Relaxed point defects in Mg2CuInS4 (Pmn21)

Each is one defect in a periodic cell, named by the atoms that it adds and removes. Nearby atoms may have rearranged, and its site needn't be the most stable one. Unless it was free, the lattice is the bulk crystal's, which may come from another functional.

Cu in place of one Mg atom (Cu9In8Mg15S32, charge -1), relaxed in r2SCAN:
64
Lattice="7.9411 6.8465 -6.4684 7.9411 -6.8465 -6.4684 -7.9411 6.8465 -6.4684" pbc="T T T"
S 7.933 5.672 -17.076
Mg 5.951 4.585 -16.161
Mg 9.928 4.59 -16.185
Cu 3.979 7.989 -16.145
S 3.869 1.238 -13.808
S 11.934 1.181 -13.822
S 3.967 8.002 -13.827
S 7.922 1.069 -13.676
S 1.891 4.479 -13.679
S 6.034 4.589 -13.711
S 9.841 4.591 -13.723
S 1.899 11.429 -13.714
Mg 5.89 2.258 -12.952
In 3.911 5.67 -12.952
Cu 1.98 2.277 -12.903
Mg 9.925 2.267 -12.946
Cu 0.045 5.672 -12.937
Cu 7.937 5.705 -12.914
Mg 1.991 9.113 -12.935
S 7.959 -1.183 -10.596
S 2.082 2.253 -10.58
S -0.004 5.67 -10.606
S 7.948 5.681 -10.595
S 3.974 -1.058 -10.454
S -2.063 2.251 -10.487
S 5.874 2.251 -10.483
S 10.017 2.259 -10.489
S 3.969 5.79 -10.455
S -2.072 9.104 -10.483
S 2.068 9.102 -10.475
S 11.895 -1.07 -10.447
Mg 1.996 4.533 -9.753
Mg 5.953 -2.273 -9.716
In 7.944 1.122 -9.705
In 0.058 1.153 -9.74
Cu 3.932 1.171 -9.698
Mg -1.988 4.569 -9.698
Mg 5.952 4.582 -9.718
Mg 9.932 4.583 -9.696
In -0.006 7.964 -9.694
Cu 3.98 7.996 -9.675
Mg 9.929 -2.305 -9.643
Cu -3.993 8.007 -9.638
S 3.972 1.176 -7.372
S 6.042 -2.255 -7.259
S 1.896 4.594 -7.282
S 6.043 4.598 -7.256
S 8.044 -5.733 -7.176
S -0.005 1.059 -7.239
S 7.947 1.052 -7.216
S -1.922 4.595 -7.243
Mg 6.031 -4.588 -6.476
In 3.978 -1.129 -6.467
Mg -1.984 2.262 -6.47
Mg 1.97 2.271 -6.49
Mg 5.963 2.272 -6.473
Cu -0.004 5.694 -6.451
In 3.962 5.715 -6.469
In -3.996 5.799 -6.486
Cu 7.945 5.752 -6.474
S 2.069 2.256 -4.05
S 3.975 -1.051 -3.979
S -2.052 2.248 -4.013
In 0.029 1.131 -3.161

Cu in place of one In atom (Cu9In7Mg16S32, charge -2), relaxed in r2SCAN:
64
Lattice="7.9411 6.8465 -6.4684 7.9411 -6.8465 -6.4684 -7.9411 6.8465 -6.4684" pbc="T T T"
S 7.94 5.825 -17.033
Mg 6.04 4.695 -16.188
Mg 9.841 4.695 -16.189
Cu 4.047 8.044 -16.181
S 3.943 1.171 -13.828
S 11.94 1.171 -13.827
S 3.945 8.012 -13.836
S 7.94 1.07 -13.674
S 1.896 4.557 -13.717
S 6.035 4.584 -13.707
S 9.85 4.582 -13.708
S 1.898 11.434 -13.724
Mg 5.936 2.269 -12.943
Mg 9.946 2.268 -12.944
Cu 0 5.689 -12.912
In 3.961 5.71 -12.936
Cu 7.948 5.759 -12.938
Mg 1.989 9.125 -12.91
Mg 1.946 2.232 -12.816
Cu 0 12.544 -12.841
S 7.941 -1.183 -10.58
S 0 5.695 -10.591
S 7.941 5.656 -10.604
S 5.867 2.25 -10.484
S 10.015 2.25 -10.485
S -2.069 9.152 -10.454
S 2.069 9.152 -10.454
S 3.983 -1.057 -10.443
S 11.898 -1.056 -10.443
S -1.964 2.21 -10.434
S 1.964 2.21 -10.433
S 3.946 5.785 -10.444
Mg 5.938 -2.301 -9.706
Mg 9.943 -2.3 -9.705
Cu -0.001 1.149 -9.664
In 7.941 1.133 -9.698
Cu 3.893 1.194 -9.709
Mg -1.968 4.48 -9.729
Mg 1.968 4.48 -9.729
Mg 5.94 4.58 -9.711
Mg 9.941 4.579 -9.711
Cu -3.974 8.003 -9.682
In 0 7.993 -9.7
Cu 3.972 8.004 -9.682
S 3.996 1.165 -7.367
S 7.941 -5.797 -7.262
S 0 1.043 -7.33
S -1.903 4.592 -7.253
S 1.903 4.592 -7.252
S 6.043 4.588 -7.256
S 6.045 -2.29 -7.249
S 7.941 1.067 -7.204
Mg -1.912 2.212 -6.564
Mg 1.912 2.211 -6.564
In 3.98 -1.136 -6.467
In -3.968 5.711 -6.454
In 3.967 5.71 -6.455
Mg 5.952 2.279 -6.441
Cu 0 5.693 -6.441
Mg 5.996 -4.614 -6.348
S -2.075 2.246 -4.072
S 2.074 2.247 -4.071
S 3.995 -1.061 -3.975
In 0 1.132 -3.263

Cu in place of one In atom (Cu9In7Mg16S32, charge -1, atomic moments summing to 0.9 μB), relaxed in r2SCAN:
64
Lattice="7.9411 6.8465 -6.4684 7.9411 -6.8465 -6.4684 -7.9411 6.8465 -6.4684" pbc="T T T"
S 7.933 5.814 -17.031
Mg 6.029 4.66 -16.181
Mg 9.846 4.666 -16.183
Cu 4.076 8.051 -16.194
S 3.944 1.173 -13.821
S 11.936 1.172 -13.823
S 3.958 8.014 -13.84
S 7.941 1.065 -13.669
S 1.898 4.56 -13.711
S 6.04 4.586 -13.708
S 9.842 4.587 -13.709
S 1.895 11.434 -13.719
Mg 5.94 2.269 -12.95
Mg 9.941 2.269 -12.95
Cu 7.943 5.766 -12.952
Mg 1.94 2.233 -12.856
Cu 0 5.691 -12.917
In 3.967 5.707 -12.939
Mg 1.988 9.123 -12.912
Cu 0.001 12.54 -12.834
S 7.941 -1.183 -10.583
S 0 5.698 -10.597
S 7.941 5.655 -10.612
S 5.844 2.252 -10.48
S 10.037 2.252 -10.48
S 3.945 5.782 -10.45
S -2.069 9.138 -10.458
S 2.068 9.142 -10.457
S 3.971 -1.056 -10.444
S 11.908 -1.056 -10.445
S -1.924 2.216 -10.446
S 1.926 2.227 -10.438
Mg 5.939 -2.3 -9.7
Mg 9.942 -2.3 -9.699
Cu 0.001 1.136 -9.674
In 7.94 1.124 -9.691
Cu 3.864 1.204 -9.723
Mg -1.959 4.516 -9.712
Mg 1.963 4.523 -9.709
Mg 5.941 4.593 -9.705
Mg 9.94 4.593 -9.705
Cu -3.971 7.996 -9.678
In 0 7.991 -9.694
Cu 3.97 7.998 -9.679
S 3.985 1.167 -7.37
S 7.942 -5.811 -7.261
S 0.005 1.046 -7.338
S 6.045 4.587 -7.251
S 6.043 -2.286 -7.243
S 7.941 1.065 -7.206
S -1.903 4.587 -7.244
S 1.903 4.589 -7.243
In 3.975 -1.14 -6.47
Mg -1.916 2.22 -6.537
Mg 1.92 2.223 -6.535
In -3.971 5.711 -6.463
In 3.971 5.71 -6.463
Mg 6 -4.614 -6.394
Mg 5.954 2.277 -6.444
Cu 0 5.69 -6.44
S -2.075 2.243 -4.059
S 2.076 2.243 -4.057
S 3.999 -1.068 -3.98
In 0 1.124 -3.261

Mg in place of one S atom (Cu8In8Mg17S31, charge +2), loosely relaxed in r2SCAN:
64
Lattice="7.9411 6.8465 -6.4684 7.9411 -6.8465 -6.4684 -7.9411 6.8465 -6.4684" pbc="T T T"
S 7.976 5.817 -17.03
Mg 5.99 4.734 -16.151
Cu 4.01 8.05 -16.162
Mg 9.829 4.585 -16.107
Mg 1.898 2.327 -14.238
S 11.926 1.182 -13.853
S 1.852 4.665 -13.753
S 3.938 8.029 -13.844
S 7.948 1.044 -13.654
S 6.026 4.634 -13.7
S 9.828 4.582 -13.66
S 1.846 11.417 -13.688
S 3.905 1.174 -13.541
Mg 6.031 2.331 -12.975
Cu 7.937 5.753 -12.96
Mg 9.942 2.249 -12.926
In 3.95 5.741 -12.942
Mg 1.956 9.083 -12.91
Cu -0.005 12.555 -12.844
Mg 3.042 1.393 -11.172
S 7.824 -1.12 -10.602
S 7.863 5.626 -10.641
S -0.064 5.693 -10.614
S 11.907 -1.005 -10.463
S 5.764 2.273 -10.484
S 10.003 2.263 -10.463
S 2.02 9.125 -10.461
S 3.891 -1.006 -10.446
S -1.993 2.248 -10.447
S 3.873 5.733 -10.445
S -2.103 9.183 -10.338
Mg 9.874 -2.064 -9.756
In 0.371 1.423 -9.839
Mg 5.905 -2.297 -9.662
In 7.941 1.161 -9.664
Mg -2.023 4.55 -9.709
Mg 9.856 4.578 -9.676
Cu -3.994 8.039 -9.673
In -0.026 7.983 -9.664
Cu 3.894 7.964 -9.694
Mg 5.879 4.603 -9.648
Mg 1.866 4.673 -9.61
Cu 4.602 0.823 -9.21
S 7.894 -5.818 -7.278
S 0.06 1.088 -7.281
S -1.854 4.578 -7.253
S 5.992 -2.26 -7.222
S 7.886 1.078 -7.191
S 1.908 4.562 -7.187
S 6.05 4.597 -7.217
S 3.986 1.166 -7.131
Mg -1.956 2.214 -6.57
Cu 7.87 -1.124 -6.457
In -3.963 5.528 -6.531
In 3.99 5.748 -6.463
Mg 5.959 -4.582 -6.411
Mg 1.932 2.266 -6.36
Cu 0.017 5.694 -6.436
In 3.937 -1.189 -6.342
Mg 5.981 2.329 -6.32
S -2.21 2.279 -4.104
S 3.917 -1.03 -3.856
S 1.952 2.299 -3.827
In -0.263 1.045 -3.291

Mg in place of one S atom (Cu8In8Mg17S31, charge +4), loosely relaxed in r2SCAN:
64
Lattice="7.9411 6.8465 -6.4684 7.9411 -6.8465 -6.4684 -7.9411 6.8465 -6.4684" pbc="T T T"
S 7.842 5.581 -17.135
Mg 9.88 4.507 -16.193
Mg 5.894 4.501 -16.068
Cu 3.964 8.057 -16.078
S 11.843 1.062 -13.852
Mg 2.004 2.18 -13.921
S 4.084 1.056 -13.842
S 9.822 4.552 -13.761
S 3.951 7.888 -13.779
S 1.83 4.554 -13.699
S 1.879 11.346 -13.697
S 6.046 4.506 -13.635
Cu 7.952 5.673 -12.997
Mg 6.031 2.157 -12.949
Mg 9.904 2.263 -12.922
In 3.914 5.573 -12.896
Mg 1.976 9.02 -12.933
Cu -0.031 5.647 -12.834
S 8.155 5.746 -10.711
S 7.876 -1.147 -10.649
S -2.186 2.325 -10.57
S -2.317 9.154 -10.569
S 3.91 -1.108 -10.464
S 9.985 2.238 -10.478
S 5.856 2.318 -10.468
S 0.087 5.711 -10.54
S 1.997 8.992 -10.467
S 3.934 5.54 -10.353
S 11.931 -1.015 -10.313
Mg 6.214 4.726 -9.912
In -0.281 8.068 -9.914
Mg 5.921 -2.294 -9.719
Mg 9.858 -2.135 -9.676
Mg 10.022 4.549 -9.667
Mg -1.919 4.63 -9.701
Cu 3.919 7.852 -9.706
In -0.59 0.845 -9.586
In 7.955 1.112 -9.644
Cu 4.428 0.856 -9.548
Mg 1.873 6.252 -8.941
Mg 3.87 3.492 -8.737
S 3.869 1.204 -7.394
S 5.926 4.478 -7.42
S 0.091 7.81 -7.388
S 6.041 -2.249 -7.272
S -1.922 4.485 -7.26
S 2.095 4.471 -7.253
S 7.879 -5.895 -7.224
S -0.054 1.026 -7.232
S 7.912 0.985 -7.184
Mg 5.931 -4.581 -6.57
In 3.943 -1.227 -6.483
Mg 5.963 2.2 -6.496
In -3.987 5.618 -6.483
Cu 7.915 5.592 -6.508
Mg -2.06 2.202 -6.435
Cu -0.222 5.759 -6.439
Mg 1.879 2.188 -6.3
In 4.084 5.723 -6.252
S 4.013 -1.062 -4.024
S -2.2 2.208 -3.996
S 1.968 2.306 -3.835
In -0.156 1.094 -3.236
Cu 3.862 1.077 -3.202

Mg in place of one S atom (Cu8In8Mg17S31, charge -2), loosely relaxed in r2SCAN:
64
Lattice="7.9411 6.8465 -6.4684 7.9411 -6.8465 -6.4684 -7.9411 6.8465 -6.4684" pbc="T T T"
S 7.939 5.772 -17.04
Mg 6.01 4.593 -16.234
Mg 9.875 4.605 -16.233
Cu 3.983 7.967 -16.178
S 4.181 1.104 -13.93
S 7.942 1.067 -13.856
S 11.695 1.092 -13.94
S 4.046 8.091 -13.855
S 6.041 4.63 -13.735
S 9.85 4.627 -13.734
S 1.93 11.556 -13.696
S 1.826 4.741 -13.575
Mg 2.243 2.308 -13.293
Mg 6.076 2.281 -12.982
Mg 9.812 2.277 -12.981
Mg 1.992 9.203 -12.984
In 3.988 5.78 -12.93
Cu 0.002 12.734 -12.874
Cu 7.946 5.547 -12.746
Cu 0.009 5.241 -11.715
Mg -0.017 2.709 -11.482
S -2.351 2.266 -10.878
S 2.301 2.236 -10.828
S 7.946 -1.092 -10.66
S -2.033 9.182 -10.576
S 2.043 9.194 -10.579
S 5.846 2.28 -10.524
S 10.026 2.275 -10.522
S 3.898 5.805 -10.454
S 4.002 -1.073 -10.445
S 11.886 -1.074 -10.438
S 7.942 5.51 -10.391
In 0.012 7.549 -10.129
Mg -1.833 4.481 -9.917
Mg 1.828 4.475 -9.909
Cu -3.825 8.025 -9.771
Cu 3.823 8.016 -9.78
Cu 3.965 1.117 -9.708
In 7.935 1.229 -9.725
Mg 5.847 4.567 -9.653
Mg 10.039 4.566 -9.659
Mg 6.02 -2.103 -9.582
Mg 9.867 -2.103 -9.568
In -0.059 1.146 -9.059
S 3.906 1.243 -7.383
S -1.86 4.531 -7.364
S 1.863 4.53 -7.36
S 7.943 -5.592 -7.255
S 7.948 1.182 -7.278
S 6.014 4.704 -7.221
S 6.12 -2.102 -7.126
Mg 5.695 -4.534 -6.877
Cu 0.002 5.74 -6.564
In 3.963 -1.069 -6.461
Mg 5.96 2.349 -6.512
In -3.867 5.702 -6.462
In 3.872 5.702 -6.457
S 0.007 1.043 -6.218
Mg -2.019 2.358 -6.238
Mg 2.031 2.357 -6.239
S 4.043 -1.03 -3.985
S -2.171 2.401 -3.756
S 2.18 2.411 -3.762
In 0.01 1.15 -3.51

Mg in place of one S atom (Cu8In8Mg17S31, charge -4), relaxed in r2SCAN:
64
Lattice="7.9411 6.8465 -6.4684 7.9411 -6.8465 -6.4684 -7.9411 6.8465 -6.4684" pbc="T T T"
S 7.93 5.655 -17
Mg 5.913 4.613 -16.093
Mg 9.95 4.609 -16.063
S 3.931 1.168 -13.771
S 11.983 1.206 -13.807
S 3.859 7.992 -13.788
S 9.857 4.713 -13.656
S 1.894 11.316 -13.675
S 2.157 4.483 -13.594
S 6.108 4.695 -13.641
S 7.937 1.223 -13.521
Mg 9.954 2.392 -12.989
Mg 5.92 2.333 -12.922
Cu -0.007 12.396 -12.856
Mg 1.979 2.166 -12.78
In 4.078 5.747 -12.751
Cu 8.023 5.762 -12.756
Mg 1.857 9.015 -12.772
Mg -0.054 5.09 -12.325
S 7.989 -0.808 -10.58
S 5.529 2.438 -10.581
S 10.287 2.43 -10.625
S 4.018 -1.096 -10.466
S 11.805 -1.118 -10.378
S -2.142 2.158 -10.404
S 7.89 5.732 -10.446
S 2.015 9.19 -10.377
S 2.096 2.188 -10.335
S 3.771 5.818 -10.304
S -2.095 9.19 -10.327
Mg 6.099 -2.309 -10.149
Mg -1.79 4.592 -9.827
In -0.025 1.134 -9.699
Mg 1.605 4.588 -9.748
Mg 10.002 4.629 -9.688
In -0.03 7.536 -9.661
Cu 3.884 8.068 -9.652
Mg 9.705 -2.24 -9.589
Cu 11.823 1.063 -9.631
Mg 5.83 4.607 -9.614
Cu -4.031 8.141 -9.643
Cu 4.024 1.056 -9.522
In 7.934 2.04 -9.373
Cu 7.605 -0.511 -8.391
S 7.079 -2.829 -8.008
S 4.01 1.015 -7.222
S 0.001 1.086 -7.198
S -1.834 4.59 -7.24
S 1.876 4.574 -7.236
S 7.926 -5.931 -7.055
S 5.965 4.505 -7.15
Mg -2.026 2.241 -6.595
S 7.849 0.626 -6.485
Mg 2.046 2.203 -6.456
In -3.984 5.68 -6.519
Cu 0.042 5.823 -6.541
Mg 5.983 -4.392 -6.421
In 3.932 5.754 -6.399
In 4.367 -1.523 -6.264
Mg 5.9 2.16 -6.266
S -2.144 2.139 -4.177
S 1.979 2.311 -3.976
S 4.058 -0.963 -3.657
In -0.085 1.246 -3.074

Mg in place of one S atom (Cu8In8Mg17S31, charge +3, atomic moments summing to 0.6 μB), loosely relaxed in r2SCAN:
64
Lattice="7.9411 6.8465 -6.4684 7.9411 -6.8465 -6.4684 -7.9411 6.8465 -6.4684" pbc="T T T"
S 7.908 5.642 -17.116
Mg 9.851 4.49 -16.214
Mg 5.965 4.687 -16.053
Cu 3.958 8.068 -16.094
Mg 1.962 2.163 -13.891
S 8.011 0.966 -13.831
S 4.056 1.052 -13.827
S 11.853 1.063 -13.846
S 9.822 4.531 -13.766
S 3.912 7.886 -13.785
S 1.809 4.546 -13.686
S 1.871 11.336 -13.715
S 6.033 4.514 -13.614
Cu 7.962 5.7 -13.024
Mg 6.001 2.168 -12.949
Mg 9.908 2.25 -12.92
In 3.9 5.582 -12.902
Mg 1.955 9.018 -12.919
Cu -0.058 5.65 -12.833
S 8.127 5.717 -10.715
S 7.86 -1.154 -10.626
S 3.915 -1.148 -10.462
S -2.093 2.216 -10.489
S 9.975 2.235 -10.475
S 5.812 2.286 -10.46
S 0.036 5.728 -10.535
S 1.982 8.956 -10.451
S -2.312 9.263 -10.517
S 3.911 5.525 -10.353
S 11.891 -1.014 -10.323
Mg 6.188 4.695 -9.897
In -0.322 8.082 -9.886
In 0.176 1.22 -9.823
Mg 5.913 -2.345 -9.717
Mg 9.851 -2.153 -9.667
Mg -1.944 4.534 -9.74
Mg 10.02 4.556 -9.68
Cu 3.93 7.835 -9.695
In 7.936 1.115 -9.636
Cu 4.337 0.84 -9.538
Mg 1.851 6.24 -8.962
Mg 3.779 3.451 -8.785
S 3.874 1.192 -7.356
S 5.914 4.473 -7.42
S 7.84 -5.916 -7.255
S 6.032 -2.289 -7.266
S -0.014 1.025 -7.264
S -1.939 4.486 -7.278
S 2.082 4.47 -7.255
S 7.881 0.993 -7.175
Mg 5.931 -4.604 -6.453
In 3.939 -1.241 -6.485
Mg -2.023 2.158 -6.542
Mg 5.941 2.224 -6.454
In -3.999 5.6 -6.483
Cu 7.909 5.586 -6.467
Cu -0.277 5.769 -6.411
Mg 1.846 2.167 -6.276
In 4.076 5.714 -6.259
S -2.215 2.185 -4.07
S 4.02 -1.051 -4.023
S 1.959 2.291 -3.808
In -0.185 1.081 -3.26
Cu 3.905 1.096 -3.199

Mg in place of one S atom (Cu8In8Mg17S31, charge -1, atomic moments summing to 0.5 μB), loosely relaxed in r2SCAN:
64
Lattice="7.9411 6.8465 -6.4684 7.9411 -6.8465 -6.4684 -7.9411 6.8465 -6.4684" pbc="T T T"
S 7.941 5.724 -17.048
Mg 6.023 4.54 -16.235
Mg 9.863 4.548 -16.231
Cu 4.029 7.993 -16.191
S 7.943 1.044 -13.881
S 4.176 1.095 -13.914
S 11.703 1.087 -13.924
S 4.061 8.091 -13.861
S 6.048 4.608 -13.738
S 9.842 4.605 -13.734
S 1.921 11.523 -13.681
S 1.822 4.76 -13.573
Mg 2.238 2.319 -13.334
Mg 6.073 2.263 -12.971
Mg 9.816 2.26 -12.969
Mg 1.993 9.168 -12.989
In 4.017 5.784 -12.932
Cu 0.001 12.711 -12.88
Cu 7.945 5.552 -12.751
Cu 0.003 5.397 -11.939
Mg -0.015 2.69 -11.495
S -2.329 2.364 -10.891
S 2.283 2.338 -10.844
S 7.944 -1.096 -10.67
S -1.996 9.098 -10.568
S 2.005 9.107 -10.573
S 5.857 2.257 -10.507
S 10.018 2.254 -10.505
S 3.963 5.834 -10.461
S 3.964 -1.066 -10.432
S 11.923 -1.066 -10.429
S 7.941 5.525 -10.391
In 0.009 7.526 -10.07
Mg -1.931 4.566 -9.901
Mg 1.924 4.566 -9.901
Cu 3.844 8.035 -9.759
Cu 3.92 1.142 -9.717
In 7.937 1.198 -9.689
Cu -3.844 8.042 -9.749
Mg 6.01 -2.079 -9.588
Mg 9.876 -2.08 -9.58
Mg 5.874 4.549 -9.642
Mg 10.01 4.548 -9.645
In -0.058 1.082 -9.049
S 3.893 1.243 -7.388
S -1.87 4.541 -7.367
S 1.872 4.541 -7.367
S 7.944 -5.598 -7.238
S 7.945 1.107 -7.228
S 6.023 4.674 -7.209
S 6.128 -2.078 -7.115
Mg 5.704 -4.521 -6.916
Cu 0.002 5.729 -6.564
In 3.932 -1.063 -6.461
Mg 5.957 2.319 -6.515
In -3.889 5.694 -6.454
In 3.892 5.694 -6.452
S 0.007 1.05 -6.215
Mg -2.016 2.368 -6.231
Mg 2.028 2.368 -6.236
S 3.977 -1.004 -3.988
S -2.172 2.421 -3.74
S 2.181 2.428 -3.749
In 0.01 1.159 -3.51

Mg in place of one S atom (Cu8In8Mg17S31, charge -3, atomic moments summing to 0.4 μB), relaxed in r2SCAN:
64
Lattice="7.9411 6.8465 -6.4684 7.9411 -6.8465 -6.4684 -7.9411 6.8465 -6.4684" pbc="T T T"
S 7.941 5.645 -16.998
Mg 5.945 4.555 -16.1
Mg 9.944 4.568 -16.055
Cu 3.951 7.934 -16.124
S 3.925 1.172 -13.771
S 11.977 1.19 -13.811
S 3.898 7.982 -13.802
S 6.131 4.659 -13.655
S 1.883 11.3 -13.665
S 7.942 1.169 -13.641
S 9.918 4.687 -13.646
S 2.111 4.53 -13.527
Mg 5.936 2.298 -12.95
Mg 9.948 2.357 -13
Cu -0.007 12.392 -12.852
Mg 1.975 2.181 -12.805
In 4.115 5.731 -12.771
Cu 8.05 5.72 -12.775
Mg 1.899 9.005 -12.794
Mg -0.132 5.193 -12.362
S 7.99 -0.801 -10.583
S 5.521 2.417 -10.613
S 10.291 2.388 -10.637
S 3.98 -1.089 -10.458
S 7.883 5.726 -10.47
S 11.853 -1.123 -10.351
S -2.074 2.233 -10.434
S 2.038 2.267 -10.353
S 1.983 9.121 -10.379
S 3.852 5.833 -10.313
S -2.046 9.104 -10.33
Mg 6.083 -2.285 -10.144
In -0.021 1.105 -9.66
Mg -1.982 4.623 -9.727
Mg 1.778 4.636 -9.656
Mg 9.938 4.577 -9.68
In -0.012 7.493 -9.733
Cu 3.897 8.074 -9.652
Mg 9.716 -2.203 -9.554
Cu 3.977 1.087 -9.551
Mg 5.866 4.571 -9.611
Cu -4.037 8.166 -9.634
In 7.923 2.054 -9.392
Cu 7.561 -0.493 -8.417
S 7.042 -2.801 -7.976
S 3.984 1.042 -7.246
S 0.004 1.066 -7.176
S -1.858 4.595 -7.212
S 1.88 4.581 -7.187
S 7.938 -5.941 -7.073
S 5.969 4.505 -7.141
Mg -2.014 2.237 -6.566
Mg 5.992 -4.453 -6.465
S 7.85 0.687 -6.55
In -4.022 5.69 -6.503
Cu 0.029 5.812 -6.509
Mg 2.036 2.206 -6.423
In 3.951 5.753 -6.371
Mg 5.882 2.17 -6.29
In 4.385 -1.447 -6.226
S -2.136 2.163 -4.152
S 1.98 2.349 -3.95
S 3.937 -0.938 -3.638
In -0.07 1.225 -3.091

Mg in place of one Cu atom (Cu7In8Mg17S32, charge +1), loosely relaxed in r2SCAN:
64
Lattice="7.9411 6.8465 -6.4684 7.9411 -6.8465 -6.4684 -7.9411 6.8465 -6.4684" pbc="T T T"
S 7.944 5.668 -17.074
Mg 5.955 4.586 -16.18
Mg 9.932 4.586 -16.18
Cu 3.978 7.998 -16.151
S 3.99 1.164 -13.841
S 11.896 1.165 -13.841
S 3.969 8.018 -13.838
S 7.944 1.051 -13.661
S 1.99 4.54 -13.748
S 6.064 4.582 -13.728
S 9.822 4.582 -13.727
S 1.903 11.458 -13.719
Mg 2.006 2.205 -12.924
Mg 5.96 2.269 -12.934
Mg 9.928 2.27 -12.933
In 4.049 5.738 -12.914
Cu 7.943 5.699 -12.91
Mg 2.022 9.164 -12.926
Cu 0.002 12.557 -12.913
S 7.944 -1.178 -10.562
S 7.944 5.668 -10.601
S 3.966 -1.047 -10.453
S 11.921 -1.047 -10.453
S -2.062 2.256 -10.482
S 2.067 2.257 -10.481
S 5.859 2.265 -10.482
S 10.028 2.264 -10.482
S 0.003 5.679 -10.534
S -2.072 9.101 -10.48
S 2.078 9.101 -10.48
S 3.967 5.789 -10.445
Mg 5.926 -2.29 -9.759
Mg 9.961 -2.29 -9.759
In 7.943 1.155 -9.769
In 0.002 1.111 -9.694
Cu 3.967 1.151 -9.682
Mg -2.014 4.555 -9.666
Mg 2.02 4.555 -9.666
Mg 5.958 4.589 -9.698
Mg 9.929 4.588 -9.699
Cu -3.969 7.991 -9.68
In 0.002 8.03 -9.662
Cu 3.973 7.991 -9.68
S 3.977 1.172 -7.37
S 5.957 -2.307 -7.28
S 6.042 4.612 -7.251
S 7.944 -5.781 -7.22
S 0.002 1.048 -7.217
S 7.944 1.153 -7.242
S -1.891 4.583 -7.228
S 1.895 4.584 -7.227
Mg 5.94 -4.643 -6.457
Mg 7.944 -1.152 -6.499
Mg -1.973 2.258 -6.473
Mg 1.978 2.258 -6.475
Mg 5.924 2.317 -6.457
In -3.963 5.72 -6.464
In 3.967 5.72 -6.465
In 3.898 -1.108 -6.446
Cu 0.002 5.693 -6.421
S 3.979 -1.058 -3.976
S -2.073 2.236 -4.025
S 2.078 2.237 -4.026
In 0.003 1.121 -3.236

In in place of one S atom (Cu8In9Mg16S31, charge +1), relaxed in r2SCAN:
64
Lattice="7.9411 6.8465 -6.4684 7.9411 -6.8465 -6.4684 -7.9411 6.8465 -6.4684" pbc="T T T"
S 8.009 5.957 -17
Mg 9.845 4.649 -16.166
Mg 6.062 4.786 -16.153
Cu 4.011 8.034 -16.111
Mg 2.07 2.234 -14.233
S 4.152 1.074 -13.887
S 11.971 1.167 -13.837
S 1.846 4.617 -13.794
S 3.933 7.995 -13.802
S 8.004 1.033 -13.689
S 6.01 4.594 -13.693
S 9.821 4.567 -13.71
S 1.883 11.433 -13.693
Mg 6.073 2.284 -12.955
Mg 9.98 2.25 -12.943
In 3.925 5.695 -12.925
Cu 7.926 5.669 -12.923
Mg 1.978 9.116 -12.895
Cu 0.031 12.586 -12.812
In 3.001 2.468 -11.252
S 7.851 -1.147 -10.6
S 7.876 5.614 -10.606
S -0.095 5.722 -10.618
S 3.95 -1.055 -10.463
S -2.067 2.27 -10.453
S 5.966 2.276 -10.464
S 10.047 2.268 -10.479
S 2.041 9.142 -10.451
S -2.052 9.259 -10.456
S 11.927 -1.015 -10.412
S 3.8 5.652 -10.397
Mg 9.894 -2.137 -9.801
Cu -3.862 8.005 -9.751
Mg 5.909 -2.318 -9.683
In 0.331 1.602 -9.651
Mg -2.064 4.562 -9.725
Mg 9.888 4.578 -9.679
Cu 3.873 7.906 -9.674
In -0.041 8.025 -9.701
In 8.04 1.118 -9.639
Mg 5.896 4.604 -9.629
Cu 4.46 0.898 -9.477
Mg 1.712 4.658 -9.454
S 7.974 -5.792 -7.275
S 3.979 1.179 -7.298
S -1.872 4.548 -7.264
S 6.014 -2.275 -7.248
S 7.939 1.056 -7.175
S 6.086 4.619 -7.204
S 0.019 1.036 -7.112
S 1.931 4.569 -7.066
In 3.942 -1.174 -6.457
Cu 7.895 -1.16 -6.468
Mg -1.978 2.214 -6.515
In -3.947 5.627 -6.493
Mg 6.015 -4.586 -6.399
Mg 1.954 2.225 -6.37
Mg 5.981 2.307 -6.428
Cu -0.027 5.696 -6.443
In 4.032 5.751 -6.406
S -2.209 2.227 -4.057
S 3.909 -1.033 -3.984
S 2.007 2.261 -3.85
In -0.203 1.054 -3.291

In in place of one S atom (Cu8In9Mg16S31, charge +3), relaxed in r2SCAN:
64
Lattice="7.9411 6.8465 -6.4684 7.9411 -6.8465 -6.4684 -7.9411 6.8465 -6.4684" pbc="T T T"
S 7.967 5.691 -17.074
Mg 5.946 4.612 -16.161
Mg 9.891 4.534 -16.095
Cu 3.968 8.067 -16.146
Mg 1.94 2.32 -14.259
S 11.928 1.163 -13.85
S 1.868 4.651 -13.753
S 3.955 8.031 -13.836
S 7.957 1.041 -13.691
S 6.049 4.609 -13.725
S 9.835 4.583 -13.665
S 1.879 11.418 -13.693
S 3.951 1.165 -13.602
In 3.971 5.723 -12.979
Mg 9.943 2.246 -12.945
Mg 6.052 2.314 -12.95
Cu 7.941 5.703 -12.92
Mg 1.965 9.089 -12.912
Cu 0.017 12.552 -12.898
In 2.679 1.614 -11.096
S 7.855 -1.118 -10.61
S 7.903 5.631 -10.622
S -0.037 5.704 -10.624
S 3.91 -1.058 -10.458
S -2.088 2.282 -10.494
S 5.867 2.275 -10.481
S 10.02 2.272 -10.484
S 3.985 5.761 -10.484
S 2.023 9.093 -10.464
S 11.934 -0.999 -10.425
S -2.152 9.135 -10.416
Mg 9.886 -2.075 -9.762
In 7.987 1.148 -9.655
Mg -1.992 4.597 -9.685
Mg 9.897 4.577 -9.674
Cu 3.891 7.95 -9.682
In -0.073 8.018 -9.698
Mg 5.942 -2.268 -9.649
In -0.139 1.088 -9.634
Mg 5.935 4.583 -9.639
Cu -4.012 8.011 -9.64
Mg 1.946 5.126 -9.465
Cu 4.522 0.86 -9.377
S 7.93 -5.81 -7.255
S 6.015 -2.238 -7.213
S 0.021 1.057 -7.179
S 7.911 1.075 -7.194
S 3.965 1.159 -7.246
S -1.837 4.572 -7.245
S 6.064 4.591 -7.211
S 1.934 4.575 -7.145
Mg 5.968 -4.568 -6.491
Cu 7.902 -1.122 -6.468
Mg -2.003 2.254 -6.474
In -3.944 5.558 -6.52
In 3.947 -1.172 -6.364
Mg 1.975 2.267 -6.372
Mg 5.966 2.294 -6.398
Cu 0.019 5.711 -6.438
In 4.032 5.75 -6.418
S -2.197 2.291 -4.034
S 3.943 -1.037 -3.882
S 1.96 2.291 -3.847
In -0.242 1.043 -3.279
